Relaxed point defects in YLuS3 (Pnma)

Each is one defect in a periodic cell, named by the atoms that it adds and removes. Nearby atoms may have rearranged, and its site needn't be the most stable one. Unless it was free, the lattice is the bulk crystal's, which may come from another functional.

One S vacancy (Lu12S35Y12, charge +2), loosely relaxed in r2SCAN+rVV10:
59
Lattice="7.1065 0 -6.4733 0 -9.7587 0 -7.1065 0 -12.9466" pbc="T T T"
S -2.226 -4.159 -17.304
S -2.3 -0.808 -17.302
S -0.403 -7.336 -17.176
Lu 0.028 -4.885 -16.21
Lu -0.176 -0.042 -16.237
Y -2.882 -7.223 -15.98
S 0.533 -2.385 -15.209
S 2.146 -5.943 -14.988
S -1.332 -5.456 -14.081
S -1.165 -8.875 -14.041
S -3.139 -2.423 -13.949
Y -6.415 -7.396 -13.216
Lu -3.466 -9.73 -12.991
Lu -3.61 -4.867 -12.977
Lu 3.504 -4.86 -12.98
Y 0.549 -6.995 -12.947
Y -0.679 -2.487 -12.771
Lu 3.614 -0.011 -12.801
S 3.09 -7.337 -11.977
S -3.953 -7.318 -11.94
S 1.225 -4.213 -11.865
S -5.807 -4.079 -11.83
S 1.325 -0.806 -11.834
S -5.718 -0.664 -11.73
S -2.178 -0.889 -10.925
S -2.297 -4.314 -10.76
S -0.264 -7.255 -10.498
Y -4.209 -2.479 -10.1
Y 2.894 -2.485 -9.916
Lu -0.027 -0.021 -9.712
Y -2.71 -6.925 -9.591
Lu 0.057 -4.755 -9.614
Y 4.239 -7.323 -9.443
S 0.467 -2.378 -8.665
S 2.209 -8.97 -8.578
S 2.285 -5.581 -8.607
S -1.546 -8.817 -7.789
S 5.802 -9.085 -7.596
S 5.807 -5.722 -7.591
S -1.258 -5.444 -7.501
S 3.999 -2.464 -7.452
S -3.174 -2.387 -7.533
Y 0.65 -7.29 -6.764
Lu 3.581 -4.914 -6.465
Lu 3.499 -0.026 -6.489
Y -0.706 -2.604 -6.21
Y 6.433 -2.375 -6.243
S 3.088 -7.354 -5.492
S 1.273 -0.86 -5.372
S 1.304 -4.22 -5.34
S -2.304 -4.198 -4.363
S -2.215 -0.836 -4.361
S -0.46 -7.367 -4.269
Y 2.813 -2.546 -3.509
Lu -0.04 -4.926 -3.231
Lu 0.056 -0.01 -3.247
S 0.41 -2.47 -2.246
S 2.292 -8.979 -2.127
S 2.224 -5.627 -2.119

One S vacancy (Lu12S35Y12, charge -2), loosely relaxed in r2SCAN+rVV10:
59
Lattice="7.1065 0 -6.4733 0 -9.7587 0 -7.1065 0 -12.9466" pbc="T T T"
S -2.204 -4.006 -17.317
S -0.384 -7.338 -17.201
S -2.165 -0.596 -17.212
Lu 0.037 -4.924 -16.144
Lu 0.315 -9.665 -15.994
Y -2.789 -7.557 -15.92
S 0.485 -2.459 -15.174
S 2.216 -5.909 -15.04
S -1.354 -5.824 -14.13
S -1.267 -9.177 -14.006
S -3.144 -2.439 -13.95
Y -6.414 -7.294 -13.233
Lu 3.388 -0.052 -13.193
Y 0.677 -7.463 -13.102
Lu -3.53 -4.904 -12.989
Lu 3.519 -4.917 -12.996
Lu -3.569 -9.741 -12.927
Y -0.694 -2.266 -12.737
S 3.16 -7.352 -11.983
S -4.012 -7.321 -11.918
S -5.799 -4.134 -11.829
S 1.318 -4.019 -11.811
S -5.776 -0.737 -11.772
S 1.27 -0.643 -11.84
S -2.174 -3.964 -10.965
S -0.482 -7.305 -10.651
S -2.334 -0.574 -10.712
Y -4.234 -2.388 -10.056
Y 2.834 -2.33 -10.013
Lu 0.002 -9.748 -9.711
Lu -0.046 -4.868 -9.724
Y 4.22 -7.327 -9.484
Y -2.924 -7.71 -9.411
S 0.438 -2.444 -8.686
S 2.286 -9.055 -8.59
S 2.211 -5.675 -8.546
S 5.81 -8.994 -7.584
S -1.335 -5.743 -7.631
S 5.763 -5.651 -7.638
S -1.292 -9.15 -7.537
S -3.148 -2.494 -7.542
S 4.012 -2.397 -7.471
Y 0.674 -7.404 -6.752
Lu 3.539 -4.832 -6.452
Lu 3.59 -9.719 -6.421
Y -0.77 -2.308 -6.242
Y 6.419 -2.351 -6.12
S 3.108 -7.279 -5.454
S 1.294 -0.655 -5.362
S 1.325 -3.969 -5.313
S -2.331 -0.651 -4.467
S -2.251 -4.065 -4.406
S -0.423 -7.294 -4.236
Y 2.883 -2.292 -3.489
Lu -0.083 -0.014 -3.262
Lu 0.009 -4.84 -3.247
S 0.414 -2.421 -2.213
S 2.206 -9.091 -2.121
S 2.25 -5.732 -2.126

One S vacancy (Lu12S35Y12, charge +1, atomic moments summing to 0.4 μB), loosely relaxed in r2SCAN+rVV10:
59
Lattice="7.1065 0 -6.4733 0 -9.7587 0 -7.1065 0 -12.9466" pbc="T T T"
S -2.235 -4.089 -17.329
S -2.243 -0.723 -17.26
S -0.401 -7.296 -17.158
Lu -0.045 -9.731 -16.154
Lu 0.002 -4.836 -16.211
Y -2.875 -7.291 -15.943
S 0.49 -2.375 -15.177
S 2.187 -5.732 -15.022
S -1.267 -8.865 -14.054
S -1.303 -5.483 -14.06
S -3.142 -2.447 -13.94
Y -6.413 -7.426 -13.202
Y 0.629 -7.13 -13.081
Lu -3.498 -9.756 -12.972
Lu 3.524 -9.729 -12.974
Lu 3.538 -4.853 -12.952
Lu -3.605 -4.905 -12.945
Y -0.7 -2.544 -12.722
S 3.121 -7.315 -11.985
S -3.982 -7.338 -11.911
S 1.292 -0.784 -11.875
S 1.286 -4.176 -11.824
S -5.813 -4.047 -11.839
S -5.749 -0.654 -11.746
S -2.207 -0.884 -10.9
S -2.299 -4.296 -10.758
S -0.364 -7.279 -10.623
Y -4.23 -2.488 -10.036
Y 2.874 -2.399 -9.956
Lu -0.022 -0.014 -9.748
Lu 0.047 -4.817 -9.645
Y 4.239 -7.375 -9.462
Y -2.778 -7.075 -9.491
S 0.447 -2.406 -8.692
S 2.237 -9.041 -8.594
S 2.26 -5.671 -8.579
S -1.436 -8.872 -7.739
S 5.82 -9.131 -7.581
S 5.789 -5.772 -7.617
S -1.252 -5.507 -7.51
S 3.99 -2.461 -7.464
S -3.147 -2.4 -7.516
Y 0.678 -7.321 -6.746
Lu 3.585 -4.907 -6.48
Lu 3.525 -0.022 -6.462
Y -0.698 -2.566 -6.215
Y 6.425 -2.313 -6.225
S 3.109 -7.351 -5.476
S 1.279 -0.825 -5.384
S 1.329 -4.18 -5.32
S -2.277 -4.12 -4.35
S -2.272 -0.732 -4.443
S -0.438 -7.356 -4.249
Y 2.842 -2.457 -3.502
Lu 0.01 -0.032 -3.27
Lu -0.025 -4.916 -3.221
S 0.419 -2.47 -2.24
S 2.267 -9.041 -2.138
S 2.216 -5.689 -2.089

One S vacancy (Lu12S35Y12, charge -1, atomic moments summing to 0.5 μB), loosely relaxed in r2SCAN+rVV10:
59
Lattice="7.1065 0 -6.4733 0 -9.7587 0 -7.1065 0 -12.9466" pbc="T T T"
S -2.215 -4.035 -17.314
S -0.388 -7.333 -17.18
S -2.153 -0.625 -17.228
Lu 0.026 -4.904 -16.146
Lu 0.289 -9.674 -16.013
Y -2.819 -7.472 -15.933
S 0.481 -2.452 -15.158
S 2.209 -5.889 -15.044
S -1.364 -5.762 -14.125
S -1.273 -9.124 -14.012
S -3.147 -2.437 -13.941
Y -6.419 -7.293 -13.228
Y 0.656 -7.378 -13.104
Lu 3.408 -0.048 -13.149
Lu -3.544 -4.892 -12.968
Lu 3.525 -4.928 -12.995
Lu -3.572 -9.741 -12.936
Y -0.701 -2.33 -12.714
S 3.141 -7.366 -11.979
S -4.007 -7.324 -11.935
S -5.806 -4.138 -11.822
S 1.306 -4.071 -11.823
S -5.79 -0.741 -11.791
S 1.273 -0.69 -11.827
S -2.189 -3.986 -10.939
S -2.306 -0.602 -10.751
S -0.474 -7.32 -10.64
Y -4.237 -2.39 -10.034
Y 2.861 -2.408 -10.001
Lu 0.012 -9.747 -9.692
Lu -0.051 -4.877 -9.725
Y 4.224 -7.298 -9.476
Y -2.934 -7.647 -9.419
S 0.437 -2.442 -8.708
S 2.274 -9.018 -8.577
S 2.221 -5.635 -8.565
S 5.799 -8.973 -7.608
S -1.34 -5.73 -7.632
S 5.785 -5.623 -7.626
S -1.301 -9.116 -7.543
S -3.146 -2.502 -7.53
S 4.001 -2.401 -7.471
Y 0.68 -7.362 -6.751
Lu 3.548 -4.841 -6.46
Lu 3.591 -9.726 -6.432
Y -0.748 -2.345 -6.234
Y 6.421 -2.395 -6.149
S 3.119 -7.281 -5.462
S 1.309 -0.685 -5.357
S 1.319 -4.006 -5.337
S -2.317 -0.694 -4.458
S -2.246 -4.104 -4.406
S -0.426 -7.3 -4.24
Y 2.884 -2.319 -3.496
Lu 0.019 -4.849 -3.252
Lu -0.064 -0.009 -3.261
S 0.426 -2.423 -2.218
S 2.224 -9.063 -2.122
S 2.251 -5.708 -2.12

One Lu vacancy (Lu11S36Y12, charge -3), relaxed in r2SCAN+rVV10:
59
Lattice="7.1065 0 -6.4733 0 -9.7587 0 -7.1065 0 -12.9466" pbc="T T T"
S -0.417 -7.207 -17.269
S -2.203 -3.873 -17.324
S -2.271 -0.524 -17.301
Lu 0.002 -4.88 -16.186
Y -2.625 -7.724 -15.956
S 2.272 -9.236 -15.071
S 0.417 -2.555 -15.1
S -4.85 -5.892 -14.988
S 2.203 -5.888 -15.046
S -1.361 -5.877 -14.156
S -1.247 -9.319 -14.05
S -3.145 -2.463 -13.944
Y 0.647 -7.612 -13.343
Y -6.419 -7.562 -13.137
Lu 3.451 -4.946 -12.999
Lu -3.551 -4.881 -12.949
Lu -3.553 -0.001 -12.949
Y -0.686 -2.198 -12.76
S 3.094 -7.374 -11.962
S -3.96 -7.298 -11.954
S 1.303 -4.019 -11.838
S -5.857 -0.441 -11.846
S -5.74 -3.884 -11.742
S 1.366 -0.689 -11.721
S -2.257 -3.868 -10.909
S -0.434 -7.264 -10.738
S -2.274 -0.544 -10.733
Y 2.869 -2.634 -9.924
Y -4.481 -2.037 -9.939
Lu -0.11 -4.807 -9.823
Lu 0.039 -9.671 -9.639
Y -2.921 -7.562 -9.481
Y 4.24 -7.124 -9.496
S 0.422 -2.38 -8.712
S 2.263 -5.401 -8.611
S 2.226 -8.759 -8.544
S 5.739 -9.071 -7.7
S 5.805 -5.739 -7.581
S -1.3 -5.502 -7.608
S -1.267 -8.887 -7.531
S -3.121 -2.499 -7.495
S 4.015 -2.386 -7.457
Y 0.721 -7.097 -6.715
Lu 3.5 -9.693 -6.46
Lu -3.502 -0.066 -6.491
Lu 3.654 -4.816 -6.424
Y -0.718 -2.663 -6.236
Y 6.463 -2.15 -6.078
S 3.123 -7.263 -5.454
S 1.266 -0.871 -5.417
S 1.301 -4.258 -5.338
S -2.225 -1 -4.408
S -2.262 -4.359 -4.341
S -0.422 -7.379 -4.242
Y 2.922 -2.197 -3.469
Lu -0.04 -0.088 -3.309
Lu 0.108 -4.955 -3.126
S 2.273 -9.216 -2.217
S 0.435 -2.497 -2.212

One Lu vacancy (Lu11S36Y12, charge -2, atomic moments summing to 0.7 μB), relaxed in r2SCAN+rVV10:
59
Lattice="7.1065 0 -6.4733 0 -9.7587 0 -7.1065 0 -12.9466" pbc="T T T"
S -0.381 -7.235 -17.275
S -2.193 -3.895 -17.328
S -2.27 -0.543 -17.283
Lu 0.003 -4.88 -16.184
Y -2.666 -7.707 -15.979
S 2.269 -9.218 -15.085
S 0.384 -2.525 -15.093
S -4.839 -5.88 -15.003
S 2.197 -5.866 -15.037
S -1.368 -5.892 -14.166
S -1.239 -9.336 -14.079
S -3.14 -2.461 -13.935
Y 0.661 -7.602 -13.324
Y -6.405 -7.548 -13.204
Lu 3.466 -4.945 -12.983
Lu -3.553 -4.881 -12.949
Lu -3.553 -0.003 -12.946
Y -0.7 -2.21 -12.691
S 3.095 -7.372 -11.965
S -3.965 -7.301 -11.964
S 1.297 -4.02 -11.854
S -5.869 -0.424 -11.819
S -5.737 -3.868 -11.732
S 1.36 -0.677 -11.74
S -2.268 -3.881 -10.895
S -0.437 -7.265 -10.743
S -2.271 -0.537 -10.738
Y 2.866 -2.631 -9.927
Y -4.44 -2.053 -9.919
Lu -0.1 -4.807 -9.822
Lu 0.056 -9.669 -9.634
Y -2.91 -7.548 -9.482
Y 4.237 -7.131 -9.495
S 0.417 -2.38 -8.718
S 2.26 -5.403 -8.616
S 2.228 -8.759 -8.531
S 5.749 -9.081 -7.688
S 5.813 -5.737 -7.576
S -1.299 -5.495 -7.615
S -1.264 -8.88 -7.539
S -3.139 -2.494 -7.496
S 4.013 -2.389 -7.459
Y 0.716 -7.09 -6.701
Lu 3.499 -9.705 -6.455
Lu -3.496 -0.056 -6.496
Lu 3.645 -4.815 -6.438
Y -0.719 -2.672 -6.244
Y 6.443 -2.159 -6.096
S 3.139 -7.265 -5.456
S 1.266 -0.883 -5.416
S 1.302 -4.264 -5.34
S -2.231 -1.002 -4.417
S -2.261 -4.358 -4.328
S -0.417 -7.379 -4.223
Y 2.909 -2.215 -3.469
Lu -0.053 -0.094 -3.319
Lu 0.104 -4.946 -3.131
S 2.272 -9.225 -2.208
S 0.439 -2.493 -2.2

One Y vacancy (Lu12S36Y11, charge -3), relaxed in r2SCAN+rVV10:
59
Lattice="7.1065 0 -6.4733 0 -9.7587 0 -7.1065 0 -12.9466" pbc="T T T"
S -2.219 -4.113 -17.325
S -2.223 -0.764 -17.319
S -0.433 -7.32 -17.222
Lu 0.054 -9.687 -16.102
Lu 0.053 -4.953 -16.101
Y -2.804 -7.322 -15.833
S 0.38 -2.441 -15.22
S -1.376 -9.005 -14.105
S -1.378 -5.646 -14.108
S -3.186 -2.439 -13.966
Y -6.399 -7.328 -13.221
Lu -3.538 -9.751 -12.959
Lu -3.538 -4.882 -12.959
Lu 3.443 -9.697 -12.94
Lu 3.435 -4.954 -12.942
Y -0.703 -2.433 -12.722
S 3.123 -7.325 -11.961
S -3.985 -7.318 -11.948
S -5.848 -0.738 -11.85
S -5.848 -4.132 -11.844
S 1.303 -4.06 -11.764
S 1.308 -0.818 -11.762
S -2.191 -4.055 -10.909
S -2.195 -0.813 -10.902
S -0.454 -7.32 -10.556
Y 2.816 -2.442 -9.997
Y -4.235 -2.441 -9.887
Lu -0.026 -9.729 -9.718
Lu -0.03 -4.913 -9.726
Y 4.221 -7.317 -9.546
Y -2.833 -7.325 -9.417
S -4.616 -9.289 -8.833
S -4.613 -5.352 -8.838
S 0.417 -2.442 -8.679
S 2.258 -9.006 -8.578
S 2.253 -5.627 -8.575
S 5.782 -8.986 -7.626
S 5.785 -5.665 -7.622
S -1.296 -9.074 -7.521
S -1.295 -5.561 -7.524
S 3.976 -2.442 -7.48
S -3.152 -2.444 -7.391
Y 0.674 -7.316 -6.809
Lu 3.562 -9.749 -6.459
Lu 3.564 -4.892 -6.459
Y -0.746 -2.449 -6.217
Y 6.407 -2.436 -6.181
S 3.1 -7.322 -5.45
S 1.317 -4.108 -5.335
S 1.32 -0.785 -5.338
S -2.276 -4.139 -4.365
S -2.273 -0.751 -4.359
S -0.393 -7.324 -4.256
Y 2.877 -2.439 -3.514
Lu -0.015 -0.007 -3.251
Lu -0.017 -4.883 -3.247
S 0.408 -2.444 -2.251
S 2.216 -8.991 -2.114
S 2.21 -5.658 -2.102

One Y vacancy (Lu12S36Y11, charge -2, atomic moments summing to 0.6 μB), relaxed in r2SCAN+rVV10:
59
Lattice="7.1065 0 -6.4733 0 -9.7587 0 -7.1065 0 -12.9466" pbc="T T T"
S -0.434 -7.315 -17.254
S -2.227 -4.139 -17.304
S -2.236 -0.724 -17.287
Lu 0.061 -9.669 -16.123
Lu 0.064 -4.962 -16.129
Y -2.915 -7.322 -16.006
S 0.336 -2.434 -15.177
S -1.381 -8.708 -14.124
S -1.395 -5.907 -14.135
S -3.067 -2.442 -13.972
Y -6.403 -7.339 -13.245
Lu -3.544 -9.734 -12.957
Lu 3.457 -9.69 -12.934
Lu 3.45 -4.96 -12.933
Lu -3.554 -4.899 -12.949
Y -0.644 -2.443 -12.6
S 3.117 -7.326 -11.956
S -4 -7.32 -11.928
S -5.827 -4.113 -11.835
S 1.318 -4.081 -11.753
S 1.325 -0.806 -11.756
S -5.836 -0.725 -11.845
S -2.196 -4.075 -10.912
S -2.197 -0.803 -10.917
S -0.47 -7.319 -10.552
Y 2.815 -2.443 -9.983
Y -4.236 -2.437 -9.849
Lu -0.024 -9.721 -9.715
Lu -0.024 -4.919 -9.714
Y 4.226 -7.325 -9.548
Y -2.836 -7.323 -9.382
S -4.626 -9.304 -8.828
S -4.627 -5.337 -8.829
S 0.408 -2.442 -8.683
S 2.256 -9.012 -8.591
S 2.255 -5.63 -8.588
S 5.79 -9.004 -7.612
S 5.789 -5.668 -7.61
S -1.294 -9.076 -7.523
S -1.298 -5.565 -7.526
S 3.997 -2.443 -7.464
S -3.159 -2.444 -7.379
Y 0.657 -7.317 -6.823
Lu 3.553 -4.878 -6.481
Lu 3.549 -0.007 -6.479
Y -0.744 -2.449 -6.217
Y 6.419 -2.426 -6.182
S 3.087 -7.323 -5.528
S 1.321 -4.101 -5.325
S 1.324 -0.797 -5.329
S -2.276 -4.134 -4.359
S -2.276 -0.757 -4.353
S -0.376 -7.327 -4.247
Y 2.869 -2.44 -3.507
Lu -0.029 -0.016 -3.256
Lu -0.031 -4.879 -3.249
S 0.433 -2.445 -2.229
S 2.224 -9.017 -2.129
S 2.219 -5.64 -2.112

One interstitial S atom (Lu12S37Y12, charge -2), loosely relaxed in r2SCAN+rVV10:
61
Lattice="7.1065 0 -6.4733 0 -9.7587 0 -7.1065 0 -12.9466" pbc="T T T"
S -2.211 -4.381 -17.353
S -0.392 -7.444 -17.26
S -2.212 -0.995 -17.324
Lu 0.055 -0.095 -16.351
Lu 0.315 -5.026 -16.243
Y -2.81 -7.067 -16.003
S 0.547 -2.534 -15.356
S 1.883 -6.099 -14.437
S -1.283 -9.227 -14.202
S -1.345 -5.738 -14.123
S -3.103 -2.424 -14.042
Y -6.415 -7.158 -13.286
Lu -3.621 -0.008 -13.09
Y 0.466 -7.612 -12.938
Y -0.545 -2.062 -12.949
Lu 3.467 -4.855 -12.843
Lu -3.516 -4.767 -12.794
S -6.227 -4.563 -12.378
S -3.975 -7.362 -12.103
S -5.696 -1.033 -11.896
S 3.088 -7.285 -11.806
S 1.275 -0.382 -11.817
S 1.465 -3.682 -11.723
S -1.784 -3.524 -11.187
S -2.202 -0.379 -10.938
S -0.557 -7.088 -10.562
S -4.181 -4.746 -10.212
Y -3.945 -2.147 -9.877
Y 2.875 -2.142 -9.912
Lu 0.03 -4.63 -9.762
Lu -0.076 -9.589 -9.613
Y -3.135 -7.158 -9.513
Y 4.242 -7.525 -9.431
S -4.764 -9.233 -8.725
S 2.307 -9.188 -8.584
S 2.191 -5.725 -8.639
S 0.427 -2.258 -8.639
S 5.622 -5.814 -7.795
S 5.856 -9.113 -7.552
S -1.335 -8.686 -7.564
S -1.351 -5.294 -7.612
S 3.954 -2.511 -7.458
S -3.122 -2.333 -7.348
Y 0.606 -6.984 -6.696
Lu 3.544 -4.972 -6.556
Lu -3.489 -9.621 -6.49
Lu 3.568 -0.068 -6.394
Y 6.389 -2.536 -6.259
Y -0.706 -2.539 -6.173
S 3.071 -7.39 -5.524
S 1.227 -4.338 -5.458
S 1.386 -0.988 -5.262
S -2.186 -0.612 -4.375
S -2.265 -3.984 -4.315
S -0.417 -7.335 -4.225
Y 2.894 -2.755 -3.496
Lu -0.064 -4.895 -3.251
Lu 0.104 -0.014 -3.216
S 0.409 -2.46 -2.293
S 2.265 -8.776 -2.185
S 2.327 -5.408 -2.228

One interstitial S atom (Lu12S37Y12, charge -1, atomic moments summing to 0.7 μB), relaxed in r2SCAN+rVV10:
61
Lattice="7.1065 0 -6.4733 0 -9.7587 0 -7.1065 0 -12.9466" pbc="T T T"
S -2.209 -4.364 -17.351
S -2.224 -0.993 -17.334
S -0.401 -7.432 -17.243
Lu 0.012 -0.09 -16.35
Lu 0.26 -5.008 -16.258
Y -2.831 -7.079 -16.003
S 0.53 -2.54 -15.342
S 2.306 -9.251 -15.166
S 1.952 -6.113 -14.602
S -1.298 -9.224 -14.186
S -1.332 -5.718 -14.123
S -3.121 -2.429 -14.025
Y -6.424 -7.146 -13.271
Lu -3.641 -0.003 -13.082
Y 0.487 -7.607 -12.992
Lu 3.473 -4.818 -12.915
Y -0.592 -2.088 -12.944
Lu -3.527 -4.799 -12.82
S -6.151 -4.528 -12.291
S -3.982 -7.346 -12.072
S 3.066 -7.246 -11.858
S -5.719 -1.004 -11.885
S 1.39 -3.742 -11.771
S 1.262 -0.417 -11.844
S -1.911 -3.562 -11.121
S -2.234 -0.358 -10.904
S -0.514 -7.118 -10.597
S -3.964 -4.752 -9.972
Y 2.865 -2.194 -9.937
Y -4.007 -2.07 -9.821
Lu 0.025 -4.67 -9.746
Lu -0.045 -9.619 -9.633
Y 4.244 -7.486 -9.452
Y -3.028 -7.326 -9.52
S 2.204 -5.703 -8.651
S 0.424 -2.283 -8.663
S 2.293 -9.141 -8.582
S 5.659 -5.76 -7.781
S 5.857 -9.074 -7.558
S -1.319 -8.743 -7.574
S -1.321 -5.345 -7.596
S 3.953 -2.497 -7.473
S -3.11 -2.309 -7.331
Y 0.639 -7.038 -6.71
Lu 3.55 -4.959 -6.56
Lu -3.488 -9.606 -6.458
Lu 3.575 -0.054 -6.415
Y 6.384 -2.543 -6.273
Y -0.682 -2.521 -6.174
S 3.091 -7.376 -5.522
S 1.25 -4.315 -5.461
S 1.384 -0.954 -5.272
S -2.281 -4.004 -4.352
S -2.214 -0.603 -4.342
S -0.421 -7.333 -4.242
Y 2.88 -2.734 -3.504
Lu -0.062 -4.893 -3.284
Lu 0.097 -0.007 -3.215
S 0.404 -2.459 -2.297
S 2.25 -8.766 -2.169
S 2.322 -5.402 -2.218

One interstitial Lu atom (Lu13S36Y12, charge +3), loosely relaxed in r2SCAN+rVV10:
61
Lattice="7.1065 0 -6.4733 0 -9.7587 0 -7.1065 0 -12.9466" pbc="T T T"
S -2.336 -4.391 -17.228
S -0.238 -7.303 -16.952
Lu -0.064 -0.125 -16.37
Lu -0.022 -4.733 -16.166
Y -2.898 -7.123 -16.065
S 0.502 -2.398 -15.143
S -1.34 -9.106 -14.236
Y 1.016 -7.39 -14.111
S -2.999 -2.545 -14.148
S -1.22 -5.729 -13.878
Lu -3.738 -0.294 -13.263
Y -6.434 -7.347 -13.205
Lu -3.623 -4.761 -12.916
Lu 3.447 -4.742 -12.873
Lu 3.489 -0.117 -12.907
Y -0.635 -2.349 -12.671
S 3.054 -7.312 -12.354
Lu -1.672 -7.714 -12.163
S -5.869 -0.735 -11.985
S -4.038 -7.276 -11.802
S -5.809 -4.038 -11.774
S 1.234 -0.629 -11.761
S 1.288 -3.982 -11.699
S -2.213 -0.5 -11.08
S -2.202 -3.924 -10.893
S -0.332 -7.253 -10.15
Y -4.194 -2.264 -9.953
Y 2.851 -2.391 -9.895
Lu -0.044 -4.688 -9.586
Y 4.24 -7.328 -9.504
Lu -0.026 -0.084 -9.545
S -4.701 -9.271 -8.821
Y -2.717 -7.274 -8.793
S -4.738 -5.436 -8.736
S 2.267 -9.018 -8.631
S 2.242 -5.651 -8.635
S 0.476 -2.396 -8.534
S 5.776 -8.963 -7.631
S 5.838 -5.623 -7.547
S -3.06 -2.425 -7.515
S -1.272 -9.084 -7.389
S -1.277 -5.442 -7.394
S 3.943 -2.498 -7.43
Y 0.701 -7.264 -6.755
Lu 3.531 -4.946 -6.524
Lu 3.542 -0.042 -6.508
Y 6.395 -2.535 -6.366
Y -0.713 -2.487 -6.087
S 3.126 -7.379 -5.524
S 1.288 -4.232 -5.366
S 1.329 -0.818 -5.33
S 4.878 -0.953 -4.458
S -0.47 -7.315 -4.273
S -2.316 -4.146 -4.279
S -2.291 -0.74 -4.319
Y 2.799 -2.576 -3.657
Lu 0.001 -9.735 -3.268
Lu -0.024 -4.916 -3.238
S 0.442 -2.433 -2.31
S 2.24 -8.845 -2.212
S 2.216 -5.606 -2.042

One interstitial Lu atom (Lu13S36Y12, charge +2, atomic moments summing to 0.7 μB), loosely relaxed in r2SCAN+rVV10:
61
Lattice="7.1065 0 -6.4733 0 -9.7587 0 -7.1065 0 -12.9466" pbc="T T T"
S -2.313 -4.367 -17.252
S -0.25 -7.306 -16.991
Lu -0.056 -0.109 -16.363
Lu -0.006 -4.763 -16.135
Y -2.883 -7.119 -16.045
S 0.484 -2.399 -15.151
S -1.391 -9.109 -14.291
S -3.032 -2.534 -14.124
Y 0.983 -7.43 -13.996
S -1.264 -5.71 -13.945
Y -6.42 -7.332 -13.193
Lu -3.728 -0.263 -13.249
Lu -3.603 -4.794 -12.911
Lu 3.45 -4.751 -12.87
Lu 3.492 -0.112 -12.919
Y -0.643 -2.35 -12.683
S 3.099 -7.31 -12.299
Lu -1.572 -7.705 -12.183
S -5.87 -0.759 -11.986
S -3.996 -7.284 -11.814
S -5.803 -4.061 -11.77
S 1.216 -0.599 -11.787
S 1.295 -3.963 -11.69
S -2.2 -0.517 -11.085
S -2.193 -3.928 -10.892
S -0.343 -7.252 -10.098
Y 2.851 -2.366 -9.898
Y -4.209 -2.281 -9.948
Lu -0.044 -4.694 -9.584
Lu -0.039 -0.078 -9.551
Y 4.23 -7.336 -9.542
Y -2.798 -7.276 -8.857
S -4.689 -9.292 -8.829
S -4.74 -5.42 -8.709
S 2.276 -9.042 -8.642
S 2.248 -5.656 -8.632
S 0.479 -2.394 -8.536
S 5.767 -8.937 -7.637
S 5.843 -5.611 -7.544
S -3.057 -2.428 -7.504
S -1.281 -9.077 -7.397
S -1.282 -5.442 -7.395
S 3.94 -2.501 -7.441
Y 0.688 -7.268 -6.78
Lu 3.534 -4.955 -6.518
Lu 3.55 -0.039 -6.506
Y 6.389 -2.574 -6.34
Y -0.711 -2.486 -6.089
S 3.11 -7.379 -5.517
S 1.294 -4.223 -5.361
S 1.332 -0.819 -5.323
S 4.888 -0.966 -4.476
S -0.46 -7.311 -4.282
S -2.316 -4.131 -4.274
S -2.287 -0.729 -4.323
Y 2.811 -2.575 -3.641
Lu 0.002 -9.731 -3.256
Lu -0.028 -4.913 -3.236
S 0.43 -2.432 -2.309
S 2.229 -8.836 -2.204
S 2.214 -5.597 -2.045

One interstitial Y atom (Lu12S36Y13, charge +3), loosely relaxed in r2SCAN+rVV10:
61
Lattice="7.1065 0 -6.4733 0 -9.7587 0 -7.1065 0 -12.9466" pbc="T T T"
S -2.337 -4.387 -17.24
S -0.219 -7.303 -16.984
Lu -0.053 -0.145 -16.398
Lu -0.016 -4.709 -16.21
Y -2.887 -7.125 -16.073
S 0.512 -2.399 -15.156
S -1.314 -9.079 -14.256
Y 1.013 -7.365 -14.289
S -3.017 -2.503 -14.129
S -1.189 -5.685 -13.934
Y -6.423 -7.32 -13.236
Lu -3.715 -0.219 -13.236
Lu -3.607 -4.758 -12.963
Lu 3.413 -4.726 -12.872
Lu 3.435 -0.123 -12.903
Y -0.641 -2.366 -12.679
S 2.987 -7.305 -12.432
Y -1.547 -7.662 -12.102
S -5.849 -0.778 -11.998
S -4.005 -7.305 -11.885
S -5.812 -4.067 -11.831
S 1.272 -3.983 -11.666
S 1.196 -0.624 -11.728
S -2.191 -0.536 -11.064
S -2.186 -3.99 -10.911
Y -4.182 -2.307 -9.975
S -0.312 -7.278 -9.95
Y 2.846 -2.378 -9.881
Y 4.251 -7.352 -9.45
Lu -0.046 -4.69 -9.545
Lu -0.046 -0.128 -9.486
S -4.681 -9.294 -8.862
S -4.698 -5.382 -8.799
Y -2.707 -7.282 -8.68
S 2.269 -9.049 -8.613
S 2.252 -5.657 -8.635
S 0.493 -2.419 -8.484
S 5.783 -8.969 -7.609
S 5.825 -5.623 -7.562
S -3.073 -2.422 -7.516
S 3.933 -2.499 -7.426
S -1.278 -9.135 -7.317
S -1.286 -5.414 -7.337
Y 0.695 -7.274 -6.775
Lu 3.517 -4.94 -6.523
Lu 3.539 -0.052 -6.485
Y 6.387 -2.534 -6.383
Y -0.738 -2.468 -6.062
S 3.122 -7.378 -5.531
S 1.283 -4.218 -5.368
S 1.328 -0.817 -5.316
S 4.877 -0.964 -4.449
S -0.494 -7.318 -4.278
S -2.337 -4.127 -4.28
S -2.321 -0.71 -4.303
Y 2.791 -2.581 -3.635
Lu -0.005 -9.733 -3.264
Lu -0.044 -4.915 -3.261
S 0.413 -2.437 -2.328
S 2.236 -8.837 -2.218
S 2.224 -5.582 -2.088
